Relaxed structures from a DFT study of HfO2 (P21/c); baddeleyite structure, axes a < b < c, β = 100°, in biaxial tension in (010)

They can include metastable forms, forms that only their symmetry keeps from distorting, and reference structures, such as a clean host or a free molecule. Many lattices were held, and may come from another functional.

The crystal (HfO2), relaxed in r2SCAN with its biaxial tensile strain held at 0.8% and its other strains free:
{"group": "P2_1/c", "cell": {"a": 5.149, "b": 5.145, "c": 5.323, "beta": 99.51}, "sites": [["Hf", "4e", 0.2244, 0.5414, 0.2923], ["O", "4e", 0.0505, 0.2434, 0.5226], ["O", "4e", 0.4332, 0.6735, 0.6495]]}

The crystal (HfO2), relaxed in r2SCAN with its biaxial tensile strain held at 2% and its other strains free:
{"group": "P2_1/c", "cell": {"a": 5.211, "b": 5.091, "c": 5.386, "beta": 99.51}, "sites": [["Hf", "4e", 0.2261, 0.5406, 0.2926], ["O", "4e", 0.0483, 0.2452, 0.5263], ["O", "4e", 0.4378, 0.6847, 0.6396]]}

The crystal (HfO2), relaxed in r2SCAN with its biaxial tensile strain held at 4% and its other strains free:
{"group": "P2_1/c", "cell": {"a": 5.313, "b": 5.008, "c": 5.492, "beta": 99.51}, "sites": [["Hf", "4e", 0.2711, 0.039, 0.2062], ["O", "4e", 0.0605, 0.194, 0.8687], ["O", "4e", 0.4528, 0.7476, 0.9637]]}

The crystal (HfO2), relaxed in r2SCAN with its biaxial tensile strain held at 3% and its other strains free:
{"group": "P2_1/c", "cell": {"a": 5.262, "b": 5.048, "c": 5.439, "beta": 99.51}, "sites": [["Hf", "4e", 0.2275, 0.5399, 0.2931], ["O", "4e", 0.0472, 0.2465, 0.5308], ["O", "4e", 0.4394, 0.6906, 0.6343]]}

The crystal (HfO2), relaxed in r2SCAN with its biaxial tensile strain held at 8% and its other strains free:
{"group": "P2_1/c", "cell": {"a": 5.517, "b": 4.829, "c": 5.703, "beta": 99.51}, "sites": [["Hf", "4e", 0.2376, 0.5323, 0.3105], ["O", "4e", 0.0606, 0.2404, 0.0823], ["O", "4e", 0.4312, 0.7063, 0.6259]]}

The crystal (HfO2), relaxed in r2SCAN with its biaxial tensile strain held at 5% and its other strains free:
{"group": "P2_1/c", "cell": {"a": 5.364, "b": 4.968, "c": 5.545, "beta": 99.51}, "sites": [["Hf", "4e", 0.2306, 0.5381, 0.2954], ["O", "4e", 0.048, 0.2493, 0.5447], ["O", "4e", 0.4389, 0.6974, 0.6285]]}

The crystal (HfO2), relaxed in r2SCAN with its biaxial tensile strain held at 7% and its other strains free:
{"group": "P2_1/c", "cell": {"a": 5.466, "b": 4.88, "c": 5.651, "beta": 99.51}, "sites": [["Hf", "4e", 0.2352, 0.5347, 0.303], ["O", "4e", 0.0547, 0.2451, 0.0687], ["O", "4e", 0.4347, 0.7032, 0.6255]]}

The crystal (HfO2), relaxed in r2SCAN with its biaxial tensile strain held at 6% and its other strains free:
{"group": "P2_1/c", "cell": {"a": 5.415, "b": 4.926, "c": 5.598, "beta": 99.51}, "sites": [["Hf", "4e", 0.2327, 0.5369, 0.2979], ["O", "4e", 0.0501, 0.2486, 0.0557], ["O", "4e", 0.4374, 0.7002, 0.6265]]}

The crystal (HfO2), relaxed in PBEsol with its biaxial tensile strain held at 0.8% and its other strains free:
{"group": "P2_1/c", "cell": {"a": 5.137, "b": 5.144, "c": 5.307, "beta": 99.64}, "sites": [["Hf", "4e", 0.2236, 0.5426, 0.2923], ["O", "4e", 0.051, 0.2429, 0.5212], ["O", "4e", 0.4324, 0.6705, 0.652]]}

The crystal (HfO2), relaxed in PBEsol with its biaxial tensile strain held at 2% and its other strains free:
{"group": "P2_1/c", "cell": {"a": 5.198, "b": 5.09, "c": 5.371, "beta": 99.64}, "sites": [["Hf", "4e", 0.2749, 0.0419, 0.2075], ["O", "4e", 0.0627, 0.182, 0.8581], ["O", "4e", 0.4515, 0.7446, 0.9756]]}

The crystal (HfO2), relaxed in PBEsol with its biaxial tensile strain held at 4% and its other strains free:
{"group": "P2_1/c", "cell": {"a": 5.3, "b": 5.006, "c": 5.476, "beta": 99.64}, "sites": [["Hf", "4e", 0.2278, 0.5405, 0.2933], ["O", "4e", 0.0465, 0.247, 0.5329], ["O", "4e", 0.4399, 0.6923, 0.6327]]}

The crystal (HfO2), relaxed in PBEsol with its biaxial tensile strain held at 3% and its other strains free:
{"group": "P2_1/c", "cell": {"a": 5.249, "b": 5.047, "c": 5.423, "beta": 99.64}, "sites": [["Hf", "4e", 0.2265, 0.5413, 0.2929], ["O", "4e", 0.047, 0.2459, 0.528], ["O", "4e", 0.4394, 0.6883, 0.6362]]}

The crystal (HfO2), relaxed in PBEsol with its biaxial tensile strain held at 6% and its other strains free:
{"group": "P2_1/c", "cell": {"a": 5.402, "b": 4.927, "c": 5.581, "beta": 99.64}, "sites": [["Hf", "4e", 0.2312, 0.5392, 0.2957], ["O", "4e", 0.0475, 0.2498, 0.5492], ["O", "4e", 0.4386, 0.6979, 0.6277]]}

The crystal (HfO2), relaxed in PBEsol with its biaxial tensile strain held at 8% and its other strains free:
{"group": "P2_1/c", "cell": {"a": 5.504, "b": 4.833, "c": 5.686, "beta": 99.64}, "sites": [["Hf", "4e", 0.236, 0.5357, 0.3059], ["O", "4e", 0.0564, 0.2433, 0.0753], ["O", "4e", 0.4332, 0.7036, 0.6259]]}

The crystal (HfO2), relaxed in PBEsol with its biaxial tensile strain held at 5% and its other strains free:
{"group": "P2_1/c", "cell": {"a": 5.351, "b": 4.966, "c": 5.528, "beta": 99.64}, "sites": [["Hf", "4e", 0.2294, 0.5398, 0.2943], ["O", "4e", 0.0466, 0.2483, 0.5398], ["O", "4e", 0.4396, 0.6953, 0.6299]]}

The crystal (HfO2), relaxed in PBEsol with its biaxial tensile strain held at 7% and its other strains free:
{"group": "P2_1/c", "cell": {"a": 5.453, "b": 4.886, "c": 5.634, "beta": 99.64}, "sites": [["Hf", "4e", 0.2336, 0.5383, 0.2983], ["O", "4e", 0.0494, 0.2479, 0.0612], ["O", "4e", 0.4368, 0.7002, 0.6259]]}

The crystal (HfO2), relaxed in PBEsol with its biaxial tensile strain held at 7.5% and its other strains free:
{"group": "P2_1/c", "cell": {"a": 5.478, "b": 4.859, "c": 5.66, "beta": 99.64}, "sites": [["Hf", "4e", 0.2347, 0.537, 0.3019], ["O", "4e", 0.0528, 0.2458, 0.0677], ["O", "4e", 0.4351, 0.7017, 0.6259]]}

The crystal (HfO2), relaxed in PBEsol with its biaxial tensile strain held at 6.6% and its other strains free:
{"group": "P2_1/c", "cell": {"a": 5.433, "b": 4.901, "c": 5.613, "beta": 99.64}, "sites": [["Hf", "4e", 0.2326, 0.5385, 0.2973], ["O", "4e", 0.0488, 0.2488, 0.0563], ["O", "4e", 0.4375, 0.6993, 0.6267]]}

The crystal (HfO2), relaxed in RPBE with its biaxial tensile strain held at 0.8% and its other strains free:
{"group": "P2_1/c", "cell": {"a": 5.241, "b": 5.204, "c": 5.436, "beta": 99.74}, "sites": [["Hf", "4e", 0.226, 0.5431, 0.7918], ["O", "4e", 0.048, 0.2442, 0.0281], ["O", "4e", 0.4369, 0.6806, 0.1429]]}

The crystal (HfO2), relaxed in RPBE with its biaxial tensile strain held at 2% and its other strains free:
{"group": "P2_1/c", "cell": {"a": 5.303, "b": 5.155, "c": 5.501, "beta": 99.74}, "sites": [["Hf", "4e", 0.2276, 0.5425, 0.2919], ["O", "4e", 0.0464, 0.2456, 0.5338], ["O", "4e", 0.4388, 0.6873, 0.6368]]}

The crystal (HfO2), relaxed in RPBE with its biaxial tensile strain held at 4% and its other strains free:
{"group": "P2_1/c", "cell": {"a": 5.407, "b": 5.084, "c": 5.609, "beta": 99.74}, "sites": [["Hf", "4e", 0.2312, 0.5424, 0.7918], ["O", "4e", 0.0447, 0.2478, 0.0512], ["O", "4e", 0.4393, 0.6949, 0.1291]]}

The crystal (HfO2), relaxed in RPBE with its biaxial tensile strain held at 6% and its other strains free:
{"group": "P2_1/c", "cell": {"a": 5.511, "b": 5.011, "c": 5.717, "beta": 99.74}, "sites": [["Hf", "4e", 0.2356, 0.5417, 0.7965], ["O", "4e", 0.0482, 0.2484, 0.5759], ["O", "4e", 0.435, 0.6993, 0.1245]]}

The crystal (HfO2), relaxed in RPBE with its biaxial tensile strain held at 5% and its other strains free:
{"group": "P2_1/c", "cell": {"a": 5.459, "b": 5.05, "c": 5.663, "beta": 99.74}, "sites": [["Hf", "4e", 0.2334, 0.5425, 0.2929], ["O", "4e", 0.0451, 0.2493, 0.5632], ["O", "4e", 0.438, 0.6973, 0.6262]]}
